Relaxed structures from a DFT study of the aqueous equilibrium [Cu(NO3)(H2O)3] + NO3⁻ ⇌ [Cu(NO3)2(H2O)2]⁻ + H2O; ligand, in any protonation state: nitrate

They can include metastable forms and fragments. Learned potentials proposed many of the starting structures.

A dissolved species (1 Cu, 4 H, 2 N and 8 O atoms, charge -1, singlet), relaxed in B3LYP-D4 in a continuum of water:
15
pbc="F F F"
Cu -0.146 0.135 0.141
O 1.009 0.922 -1.445
N 1.885 1.831 -1.365
O 2.149 2.355 -0.258
O 2.476 2.197 -2.393
O 0.094 -1.949 0.4
N -0.812 -2.829 0.335
O -0.514 -4.021 0.512
O -1.996 -2.497 0.097
O -2.265 0.224 -0.179
O 0.612 1.312 1.766
H -2.501 0.502 -1.077
H 1.283 1.782 1.221
H 1.118 0.788 2.407
H -2.392 -0.752 -0.162

A dissolved species (1 Cu, 2 H, 2 N and 7 O atoms, charge -1, singlet), relaxed in B3LYP-D4 in a continuum of water:
12
pbc="F F F"
Cu 0.524 0.838 -0.129
O -0.521 -1.278 -0.005
N -0.071 -2.281 0.605
O -0.464 -3.42 0.311
O 0.782 -2.127 1.52
O -0.231 1.597 -1.746
N -1.462 1.965 -1.698
O -2.078 1.872 -0.626
O -1.981 2.402 -2.729
O 1.569 0.43 1.477
H 1.403 -0.541 1.62
H 2.53 0.543 1.399

A dissolved species (1 Cu, 2 N and 6 O atoms, charge -1, singlet), relaxed in B3LYP-D4 in a continuum of water:
9
pbc="F F F"
Cu -0.732 -0.056 0.029
O -0.944 0.541 -1.772
N -0.003 0.254 -2.61
O 0.976 -0.391 -2.216
O -0.128 0.642 -3.772
O -0.724 -0.663 1.84
N 0.23 -0.237 2.601
O 0.25 -0.624 3.77
O 1.074 0.534 2.131

A dissolved species (1 Cu, 2 H, 2 N and 7 O atoms, charge -1, singlet), relaxed in B3LYP-D4 in a continuum of water:
12
pbc="F F F"
Cu -0.445 -0.115 -0.442
O -0.711 0.968 -2.084
N 0.336 1.548 -2.539
O 1.427 1.35 -1.978
O 0.224 2.284 -3.527
O -0.488 -1.966 0.289
N -0.344 -2.293 1.516
O -0.347 -3.494 1.807
O -0.207 -1.414 2.387
O -0.132 1.146 1.316
H 0.732 1.587 1.313
H -0.046 0.398 1.943

A dissolved species (1 Cu, 4 H, 2 N and 8 O atoms, charge -1, singlet), relaxed in B3LYP-D4 in a continuum of water:
15
pbc="F F F"
Cu -0.971 -0.522 0.764
O -0.032 1.641 0.223
N 1.17 1.873 0.495
O 1.877 2.529 -0.288
O 1.664 1.435 1.57
O 0.747 -1.256 -0.789
N 0.715 -0.857 -1.977
O 1.768 -0.59 -2.58
O -0.394 -0.726 -2.563
O -2.32 -0.599 -0.682
O 0.106 -0.595 2.423
H 0.724 0.174 2.305
H -1.753 -0.719 -1.489
H -2.908 -1.37 -0.648
H -0.394 -0.419 3.236

A dissolved species (1 Cu, 4 H, 2 N and 8 O atoms, charge -1, singlet), relaxed in B3LYP-D4 in a continuum of water:
15
pbc="F F F"
Cu 0.238 0.168 0.583
O 0.28 0.992 -1.459
N 0.328 0.327 -2.528
O -0.064 0.839 -3.59
O 0.774 -0.847 -2.519
O -1.497 0.579 1.567
N -2.591 0.094 1.129
O -2.581 -0.63 0.118
O -3.645 0.361 1.731
O 1.791 1.354 1.534
O 1.124 -1.693 0.056
H 0.557 -2.452 0.262
H 2.641 0.889 1.587
H 1.584 1.595 2.451
H 1.061 -1.574 -0.921

A dissolved species with 12 outer waters (1 Cu, 28 H, 2 N and 20 O atoms, charge -1, singlet), relaxed in B3LYP-D4 in a continuum of water:
51
pbc="F F F"
Cu -0.207 0.026 0.305
O 1.322 0.402 -1.162
N 2.407 0.993 -0.893
O 2.809 1.053 0.287
O 3.059 1.508 -1.818
O 0.267 -2.229 0.109
N 0.05 -2.656 -1.063
O 0.992 -3.024 -1.779
O -1.128 -2.682 -1.488
O -2.19 -0.351 -0.17
O 0.304 1.486 1.683
H -2.428 0.403 -0.778
H 1.274 1.556 1.658
H 0.042 1.208 2.604
H -2.173 -1.167 -0.705
O -0.415 1.025 -3.331
H -0.72 0.132 -3.618
H 0.294 0.846 -2.682
O 2.597 -1.546 1.565
H 1.871 -1.898 1.012
H 2.665 -0.612 1.288
O -0.559 0.461 3.96
H -0.52 0.903 4.821
H 0.022 -0.348 4.025
O 5.498 2.781 -1.063
H 5.576 2.71 -0.1
H 4.653 2.333 -1.272
O -2.775 -0.682 2.6
H -2.655 -0.462 1.653
H -2.083 -0.175 3.075
O 0.897 -1.791 3.831
H 1.562 -1.656 3.119
H 0.178 -2.305 3.39
O -2.42 1.849 -1.668
H -1.705 1.61 -2.314
H -1.985 2.446 -1.011
O -4.59 3.015 -2.898
H -5.362 2.532 -2.568
H -3.819 2.591 -2.449
O -1.202 -2.988 2.438
H -1.84 -2.241 2.531
H -0.802 -2.838 1.56
O 3.721 -2.293 -1.092
H 2.804 -2.532 -1.33
H 3.648 -2.052 -0.151
O -1.13 3.402 0.224
H -1.738 3.878 0.81
H -0.634 2.791 0.813
O -1.362 -1.479 -4.047
H -0.79 -1.931 -4.685
H -1.28 -2.004 -3.224

A dissolved species with 12 outer waters (1 Cu, 24 H, 2 N and 18 O atoms, charge -1, singlet), relaxed in B3LYP-D4 in a continuum of water:
45
pbc="F F F"
Cu -0.435 -0.341 -0.892
O -1.645 0.89 -1.909
N -2.556 0.422 -2.679
O -2.79 -0.79 -2.673
O -3.176 1.215 -3.406
O -0.964 -1.672 0.598
N -1.915 -1.41 1.386
O -2.162 -2.217 2.313
O -2.584 -0.377 1.246
O 1.577 -0.468 -1.017
H 1.961 0.072 -1.758
H 1.864 -1.414 -1.138
O -0.097 -4.116 2.741
H -0.829 -3.493 2.543
H -0.337 -4.934 2.28
O 2.26 -3.062 -1.064
H 2.239 -3.191 -0.077
H 1.531 -3.601 -1.407
O -1.927 3.688 -4.335
H -2.381 2.877 -4.027
H -1.909 3.608 -5.301
O 0.807 3.139 -0.165
H 0.927 4.072 0.064
H 0.61 3.134 -1.13
O 2.287 -3.149 1.644
H 2.294 -2.166 1.761
H 1.435 -3.459 2.028
O 0.216 2.713 -2.833
H -0.3 3.264 -3.46
H -0.445 2.041 -2.561
O 2.431 1.108 -3.033
H 3.214 1.627 -2.797
H 1.688 1.759 -3.063
O 0.537 0.77 3.323
H -0.074 1.269 2.731
H -0.033 0.128 3.804
O -1.105 2.135 1.564
H -0.485 2.436 0.858
H -1.61 1.391 1.192
O -1.05 -1.089 4.702
H -1.717 -0.635 5.239
H -1.557 -1.52 3.987
O 2.399 -0.398 1.692
H 2.101 -0.27 0.767
H 1.702 0.014 2.261
